Relaxed structures from a DFT study of the reaction Cl* + H* → HCl(g) (recombinative desorption) at neighbouring atoms of two dimers in one row (Ge-Cl and Si-H) on otherwise clean Ge(001)-2×1

They can include metastable forms and reference structures, such as a clean host or a free molecule. Learned potentials proposed many of the starting structures, and made any amorphous part.

A slab (ClGe111H33Si), relaxed in r2SCAN+rVV10 with the first 64 atoms held:
146
Lattice="16.001 0 0 0 16.001 0 0 0 25" pbc="T T F"
H 2 0.829 6
H 6 0.829 6
H 10.001 0.829 6
H 14.001 0.829 6
H 2 3.171 6
H 6 3.171 6
H 10.001 3.171 6
H 14.001 3.171 6
H 2 4.829 6
H 6 4.829 6
H 10.001 4.829 6
H 14.001 4.829 6
H 2 7.171 6
H 6 7.171 6
H 10.001 7.171 6
H 14.001 7.171 6
H 2 8.83 6
H 6 8.83 6
H 10.001 8.83 6
H 14.001 8.83 6
H 2 11.172 6
H 6 11.172 6
H 10.001 11.172 6
H 14.001 11.172 6
H 2 12.83 6
H 6 12.83 6
H 10.001 12.83 6
H 14.001 12.83 6
H 2 15.172 6
H 6 15.172 6
H 10.001 15.172 6
H 14.001 15.172 6
Ge 2 2 7
Ge 6 2 7
Ge 10.001 2 7
Ge 14.001 2 7
Ge 2 6 7
Ge 6 6 7
Ge 10.001 6 7
Ge 14.001 6 7
Ge 2 10.001 7
Ge 6 10.001 7
Ge 10.001 10.001 7
Ge 14.001 10.001 7
Ge 2 14.001 7
Ge 6 14.001 7
Ge 10.001 14.001 7
Ge 14.001 14.001 7
Ge 0 2 8.414
Ge 4 2 8.414
Ge 8.001 2 8.414
Ge 12.001 2 8.414
Ge 0 6 8.414
Ge 4 6 8.414
Ge 8.001 6 8.414
Ge 12.001 6 8.414
Ge 0 10.001 8.414
Ge 4 10.001 8.414
Ge 8.001 10.001 8.414
Ge 12.001 10.001 8.414
Ge 0 14.001 8.414
Ge 4 14.001 8.414
Ge 8.001 14.001 8.414
Ge 12.001 14.001 8.414
Ge 4.02 0 9.825
Ge 7.939 -0.001 9.823
Ge 12.019 0.002 9.819
Ge 15.949 0.002 9.816
Ge 4.057 3.999 9.821
Ge 7.989 3.997 9.826
Ge 12.055 3.999 9.831
Ge 15.976 4.002 9.832
Ge 4.017 7.999 9.826
Ge 7.962 8.011 9.836
Ge 12.031 8.003 9.826
Ge 15.946 7.997 9.82
Ge 4.054 12.001 9.82
Ge 7.969 12 9.816
Ge 12.05 11.999 9.821
Ge 15.984 11.999 9.825
Ge 1.974 0.002 11.143
Ge 9.978 0.02 11.137
Ge 2.028 4.004 11.144
Ge 1.971 7.997 11.147
Ge 2.027 12 11.146
Ge 10.011 12.003 11.13
Ge 10.025 4.019 11.16
Ge 10.005 8.004 11.168
Ge 13.982 0.015 11.311
Ge 6.025 3.992 11.321
Ge 14.017 4.015 11.346
Ge 5.98 7.997 11.324
Ge 13.989 7.973 11.329
Ge 6.015 12.001 11.326
Ge 14.017 11.982 11.321
Ge 5.975 15.996 11.335
Ge 1.999 2.002 12.53
Ge 9.993 2.007 12.547
Ge 1.997 5.999 12.543
Ge 10.047 6.007 12.549
Ge 1.999 10 12.534
Ge 9.966 10.038 12.55
Ge 2.001 14.003 12.533
Ge 9.931 14.007 12.491
Ge 14.044 14.003 12.74
Ge 5.996 1.999 12.794
Ge 14.005 1.999 12.791
Ge 5.988 5.992 12.774
Ge 13.95 5.997 12.835
Ge 5.975 9.993 12.78
Ge 14.011 9.981 12.78
Ge 5.999 13.997 12.794
Ge 11.937 14.001 14.031
Ge 0.091 1.871 14.128
Ge 8.077 1.854 14.146
Ge 3.908 2.128 14.128
Ge 11.92 2.142 14.138
Ge 3.915 5.864 14.134
Ge 8.086 6.03 14.085
Ge 0.07 6.127 14.124
Ge 11.936 9.74 14.119
Ge 0.087 9.853 14.13
Ge 8.063 9.981 14.098
Ge 3.903 10.122 14.133
Ge 3.911 13.866 14.129
Ge 0.093 14.128 14.131
Ge 8.095 14.065 14.116
Ge 11.856 6.013 14.186
Ge 10.926 0.045 14.916
Ge 0.985 4.005 14.914
Ge 9.044 3.956 14.934
Ge 3.014 7.99 14.924
Ge 11.1 11.885 14.879
Ge 0.978 11.988 14.91
Ge 3.013 15.997 14.914
Si 8.671 12.006 15.223
Ge 8.9 8.002 15.334
Ge 0.621 0.001 15.745
Ge 3.377 3.995 15.748
Ge 11.416 4.037 15.714
Ge 0.619 7.985 15.748
Ge 3.368 11.997 15.744
Ge 8.553 15.949 15.737
Ge 11.434 7.928 15.783
H 8.407 12.016 16.691
Cl 7.839 8.004 17.269

A slab (Ge111H32Si), relaxed in r2SCAN+rVV10 with the first 64 atoms held:
144
Lattice="16.001 0 0 0 16.001 0 0 0 25" pbc="T T F"
H 2 0.829 6
H 6 0.829 6
H 10.001 0.829 6
H 14.001 0.829 6
H 2 3.171 6
H 6 3.171 6
H 10.001 3.171 6
H 14.001 3.171 6
H 2 4.829 6
H 6 4.829 6
H 10.001 4.829 6
H 14.001 4.829 6
H 2 7.171 6
H 6 7.171 6
H 10.001 7.171 6
H 14.001 7.171 6
H 2 8.83 6
H 6 8.83 6
H 10.001 8.83 6
H 14.001 8.83 6
H 2 11.172 6
H 6 11.172 6
H 10.001 11.172 6
H 14.001 11.172 6
H 2 12.83 6
H 6 12.83 6
H 10.001 12.83 6
H 14.001 12.83 6
H 2 15.172 6
H 6 15.172 6
H 10.001 15.172 6
H 14.001 15.172 6
Ge 2 2 7
Ge 6 2 7
Ge 10.001 2 7
Ge 14.001 2 7
Ge 2 6 7
Ge 6 6 7
Ge 10.001 6 7
Ge 14.001 6 7
Ge 2 10.001 7
Ge 6 10.001 7
Ge 10.001 10.001 7
Ge 14.001 10.001 7
Ge 2 14.001 7
Ge 6 14.001 7
Ge 10.001 14.001 7
Ge 14.001 14.001 7
Ge 0 2 8.414
Ge 4 2 8.414
Ge 8.001 2 8.414
Ge 12.001 2 8.414
Ge 0 6 8.414
Ge 4 6 8.414
Ge 8.001 6 8.414
Ge 12.001 6 8.414
Ge 0 10.001 8.414
Ge 4 10.001 8.414
Ge 8.001 10.001 8.414
Ge 12.001 10.001 8.414
Ge 0 14.001 8.414
Ge 4 14.001 8.414
Ge 8.001 14.001 8.414
Ge 12.001 14.001 8.414
Ge 4.066 -0.001 9.825
Ge 7.987 0.002 9.821
Ge 12.07 0.002 9.819
Ge 15.989 0 9.826
Ge 4.013 4 9.825
Ge 7.937 4 9.824
Ge 12.013 4 9.825
Ge 15.936 4 9.823
Ge 4.066 8.001 9.825
Ge 7.987 7.999 9.821
Ge 12.069 7.998 9.819
Ge 15.988 8.002 9.826
Ge 4.01 12.001 9.825
Ge 7.939 12.001 9.825
Ge 12.01 12 9.827
Ge 15.933 12.001 9.825
Ge 2.035 0.002 11.145
Ge 10.035 0.007 11.128
Ge 1.966 4.001 11.144
Ge 9.967 3.998 11.147
Ge 2.034 8.003 11.145
Ge 10.035 7.991 11.129
Ge 1.964 12.002 11.145
Ge 9.967 11.998 11.153
Ge 5.971 4.001 11.33
Ge 13.97 4 11.329
Ge 6.035 8.002 11.332
Ge 14.031 8.003 11.332
Ge 5.97 12.001 11.327
Ge 13.966 12.001 11.334
Ge 6.035 15.999 11.332
Ge 14.031 15.999 11.332
Ge 2 2.002 12.535
Ge 10.004 1.996 12.532
Ge 2 6.002 12.532
Ge 10.003 6.002 12.529
Ge 1.999 10.003 12.536
Ge 10.008 9.979 12.524
Ge 1.998 14.003 12.534
Ge 10.008 14.018 12.519
Ge 6.001 2 12.79
Ge 14.002 2 12.789
Ge 6.001 6.001 12.792
Ge 14.001 6.001 12.791
Ge 5.998 10.006 12.793
Ge 13.994 10.001 12.798
Ge 5.998 13.996 12.794
Ge 13.994 14 12.799
Ge 3.915 1.87 14.129
Ge 11.916 1.87 14.128
Ge 0.086 2.127 14.128
Ge 8.09 2.125 14.125
Ge 0.087 5.867 14.127
Ge 8.092 5.88 14.123
Ge 3.913 6.13 14.127
Ge 11.914 6.135 14.127
Ge 3.913 9.871 14.132
Ge 11.903 9.858 14.135
Ge 0.084 10.128 14.131
Ge 8.095 10.134 14.118
Ge 0.085 13.868 14.131
Ge 8.098 13.869 14.114
Ge 3.911 14.13 14.13
Ge 11.902 14.146 14.133
Ge 8.988 -0.002 14.933
Ge 3.016 3.999 14.913
Ge 11.014 4.002 14.904
Ge 0.985 7.998 14.913
Ge 8.987 8.007 14.937
Ge 3.012 12 14.917
Ge 10.982 12.002 14.871
Ge 0.986 15.998 14.914
Si 8.679 12.003 15.579
Ge 3.376 0 15.743
Ge 0.625 3.998 15.742
Ge 8.625 4.003 15.735
Ge 3.376 7.998 15.742
Ge 0.621 11.998 15.746
Ge 11.385 0.008 15.756
Ge 11.384 7.995 15.758

A slab (Ge111H32Si), relaxed in r2SCAN+rVV10 with the first 64 atoms held:
144
Lattice="16.001 0 0 0 16.001 0 0 0 25" pbc="T T F"
H 2 0.829 6
H 6 0.829 6
H 10.001 0.829 6
H 14.001 0.829 6
H 2 3.171 6
H 6 3.171 6
H 10.001 3.171 6
H 14.001 3.171 6
H 2 4.829 6
H 6 4.829 6
H 10.001 4.829 6
H 14.001 4.829 6
H 2 7.171 6
H 6 7.171 6
H 10.001 7.171 6
H 14.001 7.171 6
H 2 8.83 6
H 6 8.83 6
H 10.001 8.83 6
H 14.001 8.83 6
H 2 11.172 6
H 6 11.172 6
H 10.001 11.172 6
H 14.001 11.172 6
H 2 12.83 6
H 6 12.83 6
H 10.001 12.83 6
H 14.001 12.83 6
H 2 15.172 6
H 6 15.172 6
H 10.001 15.172 6
H 14.001 15.172 6
Ge 2 2 7
Ge 6 2 7
Ge 10.001 2 7
Ge 14.001 2 7
Ge 2 6 7
Ge 6 6 7
Ge 10.001 6 7
Ge 14.001 6 7
Ge 2 10.001 7
Ge 6 10.001 7
Ge 10.001 10.001 7
Ge 14.001 10.001 7
Ge 2 14.001 7
Ge 6 14.001 7
Ge 10.001 14.001 7
Ge 14.001 14.001 7
Ge 0 2 8.414
Ge 4 2 8.414
Ge 8.001 2 8.414
Ge 12.001 2 8.414
Ge 0 6 8.414
Ge 4 6 8.414
Ge 8.001 6 8.414
Ge 12.001 6 8.414
Ge 0 10.001 8.414
Ge 4 10.001 8.414
Ge 8.001 10.001 8.414
Ge 12.001 10.001 8.414
Ge 0 14.001 8.414
Ge 4 14.001 8.414
Ge 8.001 14.001 8.414
Ge 12.001 14.001 8.414
Ge 4.013 -0.001 9.826
Ge 7.932 0.001 9.821
Ge 12.012 -0.001 9.825
Ge 15.935 0 9.824
Ge 4.066 4 9.823
Ge 7.988 4.001 9.825
Ge 12.065 4 9.824
Ge 15.989 4.001 9.825
Ge 4.013 8.001 9.826
Ge 7.933 8 9.821
Ge 12.012 8 9.825
Ge 15.936 8.001 9.824
Ge 4.065 12.001 9.821
Ge 7.989 12.001 9.825
Ge 12.069 12 9.821
Ge 15.99 12.001 9.825
Ge 1.966 0.002 11.145
Ge 9.962 0.001 11.139
Ge 2.034 4.004 11.143
Ge 10.034 4.001 11.145
Ge 1.966 8.002 11.144
Ge 9.962 7.998 11.139
Ge 2.035 12.003 11.144
Ge 10.039 12 11.14
Ge 13.968 -0.002 11.331
Ge 6.032 4 11.33
Ge 14.032 4 11.33
Ge 5.97 8.002 11.332
Ge 13.968 8.002 11.331
Ge 6.03 12 11.326
Ge 14.034 12 11.329
Ge 5.97 15.999 11.332
Ge 2 2.004 12.532
Ge 9.998 1.998 12.531
Ge 2.001 6.003 12.536
Ge 10 6.002 12.536
Ge 2.002 10.003 12.532
Ge 10.001 9.998 12.525
Ge 2.002 14.003 12.536
Ge 10 14.002 12.527
Ge 6.001 1.999 12.791
Ge 14.001 1.999 12.791
Ge 6.001 6 12.79
Ge 14.001 6 12.79
Ge 6.005 10.005 12.792
Ge 14.003 10.003 12.793
Ge 6.005 13.996 12.79
Ge 14.002 13.997 12.792
Ge 0.087 1.868 14.127
Ge 8.088 1.864 14.129
Ge 3.913 2.128 14.126
Ge 11.913 2.131 14.125
Ge 3.916 5.868 14.129
Ge 11.915 5.872 14.128
Ge 0.087 6.128 14.129
Ge 8.086 6.136 14.132
Ge 0.09 9.869 14.129
Ge 8.091 9.91 14.138
Ge 3.915 10.128 14.127
Ge 11.909 10.127 14.122
Ge 3.918 13.867 14.13
Ge 11.91 13.875 14.122
Ge 0.088 14.127 14.13
Ge 8.089 14.089 14.139
Si 9.003 12 14.822
Ge 11.016 0 14.913
Ge 0.985 3.997 14.914
Ge 8.983 4.001 14.913
Ge 3.017 7.998 14.913
Ge 11.018 8.001 14.918
Ge 0.988 11.998 14.916
Ge 3.017 15.997 14.911
Ge 3.377 3.997 15.743
Ge 11.374 4 15.739
Ge 0.626 7.998 15.742
Ge 8.622 8.018 15.743
Ge 3.38 11.997 15.744
Ge 11.298 12.001 15.703
Ge 0.626 15.999 15.741
Ge 8.622 15.984 15.741

A slab (ClGe111H35Si), relaxed in r2SCAN+rVV10 with the first 64 atoms held:
148
Lattice="16.001 0 0 0 16.001 0 0 0 25" pbc="T T F"
H 2 0.829 6
H 6 0.829 6
H 10.001 0.829 6
H 14.001 0.829 6
H 2 3.171 6
H 6 3.171 6
H 10.001 3.171 6
H 14.001 3.171 6
H 2 4.829 6
H 6 4.829 6
H 10.001 4.829 6
H 14.001 4.829 6
H 2 7.171 6
H 6 7.171 6
H 10.001 7.171 6
H 14.001 7.171 6
H 2 8.83 6
H 6 8.83 6
H 10.001 8.83 6
H 14.001 8.83 6
H 2 11.172 6
H 6 11.172 6
H 10.001 11.172 6
H 14.001 11.172 6
H 2 12.83 6
H 6 12.83 6
H 10.001 12.83 6
H 14.001 12.83 6
H 2 15.172 6
H 6 15.172 6
H 10.001 15.172 6
H 14.001 15.172 6
Ge 2 2 7
Ge 6 2 7
Ge 10.001 2 7
Ge 14.001 2 7
Ge 2 6 7
Ge 6 6 7
Ge 10.001 6 7
Ge 14.001 6 7
Ge 2 10.001 7
Ge 6 10.001 7
Ge 10.001 10.001 7
Ge 14.001 10.001 7
Ge 2 14.001 7
Ge 6 14.001 7
Ge 10.001 14.001 7
Ge 14.001 14.001 7
Ge 0 2 8.414
Ge 4 2 8.414
Ge 8.001 2 8.414
Ge 12.001 2 8.414
Ge 0 6 8.414
Ge 4 6 8.414
Ge 8.001 6 8.414
Ge 12.001 6 8.414
Ge 0 10.001 8.414
Ge 4 10.001 8.414
Ge 8.001 10.001 8.414
Ge 12.001 10.001 8.414
Ge 0 14.001 8.414
Ge 4 14.001 8.414
Ge 8.001 14.001 8.414
Ge 12.001 14.001 8.414
Ge 4.059 0.001 9.822
Ge 7.985 0.004 9.821
Ge 12.059 0.001 9.826
Ge 15.981 -0.001 9.829
Ge 4.016 3.999 9.826
Ge 7.942 4 9.826
Ge 12.015 3.997 9.822
Ge 15.943 3.999 9.821
Ge 4.06 8 9.824
Ge 7.979 7.998 9.819
Ge 12.05 8 9.824
Ge 15.984 8.001 9.829
Ge 4.012 12.001 9.824
Ge 7.952 12.001 9.821
Ge 12.024 12.002 9.817
Ge 15.942 12.002 9.824
Ge 2.03 0.001 11.145
Ge 10.024 0.003 11.146
Ge 1.97 4.001 11.146
Ge 9.976 4.003 11.148
Ge 2.031 8 11.15
Ge 10.015 8.001 11.14
Ge 1.969 11.998 11.149
Ge 9.988 11.999 11.135
Ge 6.028 0.005 11.323
Ge 5.975 4.002 11.333
Ge 13.975 3.994 11.322
Ge 6.027 7.994 11.329
Ge 14.017 8.008 11.328
Ge 5.978 11.999 11.315
Ge 13.977 12.008 11.329
Ge 14.022 15.992 11.34
Ge 2.001 2.001 12.534
Ge 10.002 2.003 12.546
Ge 2.003 5.999 12.539
Ge 9.968 5.999 12.518
Ge 2.004 9.999 12.544
Ge 10.009 10 12.5
Ge 2.001 14.002 12.535
Ge 10.039 14.004 12.507
Ge 5.998 1.999 12.793
Ge 14.006 2 12.792
Ge 6.006 5.996 12.8
Ge 14.017 5.997 12.775
Ge 5.993 10.006 12.776
Ge 14.005 10.007 12.79
Ge 5.989 14 12.771
Ge 13.983 13.997 12.812
Ge 8.113 10.052 14.046
Ge 3.912 1.873 14.131
Ge 11.925 1.854 14.145
Ge 0.09 2.127 14.131
Ge 8.082 2.139 14.144
Ge 0.089 5.869 14.135
Ge 8.109 5.879 14.112
Ge 11.908 6.019 14.075
Ge 3.919 6.133 14.134
Ge 3.922 9.868 14.14
Ge 11.883 10.012 14.069
Ge 0.088 10.129 14.137
Ge 0.085 13.867 14.13
Ge 8.101 13.953 14.063
Ge 3.914 14.132 14.132
Ge 11.872 14.084 14.122
Ge 9.041 0.034 14.934
Ge 10.958 3.946 14.943
Ge 3.014 4.004 14.919
Ge 0.99 7.999 14.922
Ge 3.021 11.999 14.917
Ge 0.987 15.995 14.914
Ge 8.713 7.987 15.237
Ge 11.22 8.013 15.333
Si 8.784 11.998 15.291
Ge 11.232 12.027 15.308
Ge 3.378 0.002 15.745
Ge 0.621 3.996 15.748
Ge 0.632 12.002 15.747
Ge 11.423 15.968 15.736
Ge 8.573 4.019 15.758
Ge 3.385 7.997 15.756
H 8.232 12.008 16.675
H 11.729 7.992 16.783
H 11.724 11.991 16.764
Cl 7.916 8.051 17.28

A slab (ClGe111H33Si), relaxed in r2SCAN+rVV10 with the first 64 atoms held:
146
Lattice="16.001 0 0 0 16.001 0 0 0 25" pbc="T T F"
H 2 0.829 6
H 6 0.829 6
H 10.001 0.829 6
H 14.001 0.829 6
H 2 3.171 6
H 6 3.171 6
H 10.001 3.171 6
H 14.001 3.171 6
H 2 4.829 6
H 6 4.829 6
H 10.001 4.829 6
H 14.001 4.829 6
H 2 7.171 6
H 6 7.171 6
H 10.001 7.171 6
H 14.001 7.171 6
H 2 8.83 6
H 6 8.83 6
H 10.001 8.83 6
H 14.001 8.83 6
H 2 11.172 6
H 6 11.172 6
H 10.001 11.172 6
H 14.001 11.172 6
H 2 12.83 6
H 6 12.83 6
H 10.001 12.83 6
H 14.001 12.83 6
H 2 15.172 6
H 6 15.172 6
H 10.001 15.172 6
H 14.001 15.172 6
Ge 2 2 7
Ge 6 2 7
Ge 10.001 2 7
Ge 14.001 2 7
Ge 2 6 7
Ge 6 6 7
Ge 10.001 6 7
Ge 14.001 6 7
Ge 2 10.001 7
Ge 6 10.001 7
Ge 10.001 10.001 7
Ge 14.001 10.001 7
Ge 2 14.001 7
Ge 6 14.001 7
Ge 10.001 14.001 7
Ge 14.001 14.001 7
Ge 0 2 8.414
Ge 4 2 8.414
Ge 8.001 2 8.414
Ge 12.001 2 8.414
Ge 0 6 8.414
Ge 4 6 8.414
Ge 8.001 6 8.414
Ge 12.001 6 8.414
Ge 0 10.001 8.414
Ge 4 10.001 8.414
Ge 8.001 10.001 8.414
Ge 12.001 10.001 8.414
Ge 0 14.001 8.414
Ge 4 14.001 8.414
Ge 8.001 14.001 8.414
Ge 12.001 14.001 8.414
Ge 4.056 0.002 9.819
Ge 7.981 -0.001 9.822
Ge 12.062 -0.001 9.823
Ge 15.987 0.002 9.822
Ge 4.015 4.001 9.828
Ge 7.942 4 9.83
Ge 12.011 3.996 9.826
Ge 15.936 4.001 9.825
Ge 4.064 7.999 9.823
Ge 7.989 8.003 9.831
Ge 12.06 8.002 9.827
Ge 15.99 8 9.825
Ge 4.011 12 9.822
Ge 7.941 12 9.82
Ge 12.025 12.002 9.816
Ge 15.941 12 9.822
Ge 2.028 0.003 11.143
Ge 10.027 0.008 11.14
Ge 1.966 4.003 11.145
Ge 2.035 7.999 11.145
Ge 1.969 11.998 11.146
Ge 9.983 11.983 11.127
Ge 9.973 4.004 11.156
Ge 10.036 7.985 11.16
Ge 6.02 0.012 11.32
Ge 14.03 0.009 11.326
Ge 5.973 4.012 11.336
Ge 13.967 4.005 11.329
Ge 6.026 7.99 11.33
Ge 14.031 7.992 11.325
Ge 5.972 11.993 11.321
Ge 13.975 11.997 11.327
Ge 1.996 2.002 12.534
Ge 10.001 1.992 12.544
Ge 1.999 6.001 12.54
Ge 1.999 9.999 12.538
Ge 9.975 10.01 12.53
Ge 1.997 14.002 12.529
Ge 9.999 13.986 12.498
Ge 9.971 5.989 12.552
Ge 5.991 2.006 12.789
Ge 13.996 2.005 12.791
Ge 6.016 6.003 12.815
Ge 13.979 5.999 12.798
Ge 5.982 9.996 12.78
Ge 14.002 9.993 12.781
Ge 5.963 14.005 12.761
Ge 14.014 14.006 12.776
Ge 3.906 1.878 14.129
Ge 11.911 1.894 14.137
Ge 0.082 2.134 14.128
Ge 8.072 2.165 14.135
Ge 0.075 5.871 14.125
Ge 8.112 5.925 14.139
Ge 3.917 6.137 14.133
Ge 11.893 6.148 14.138
Ge 11.913 9.81 14.109
Ge 3.91 9.864 14.137
Ge 8.079 9.987 14.083
Ge 0.082 10.122 14.125
Ge 0.089 13.874 14.126
Ge 8.062 13.976 14.062
Ge 3.9 14.133 14.132
Ge 11.917 14.156 14.091
Ge 0.983 0.005 14.914
Ge 9.005 0.057 14.931
Ge 3.01 4.011 14.916
Ge 10.986 4.022 14.912
Ge 0.984 7.994 14.915
Ge 3.01 11.996 14.913
Ge 11.174 11.983 14.881
Si 8.745 11.991 15.228
Ge 8.84 7.982 15.307
Ge 3.374 0.007 15.745
Ge 11.399 0.002 15.737
Ge 0.618 4.004 15.741
Ge 8.606 4.036 15.74
Ge 0.616 11.997 15.736
Ge 3.375 7.998 15.758
Ge 11.379 7.998 15.788
H 8.422 12.027 16.682
Cl 7.828 8.04 17.268
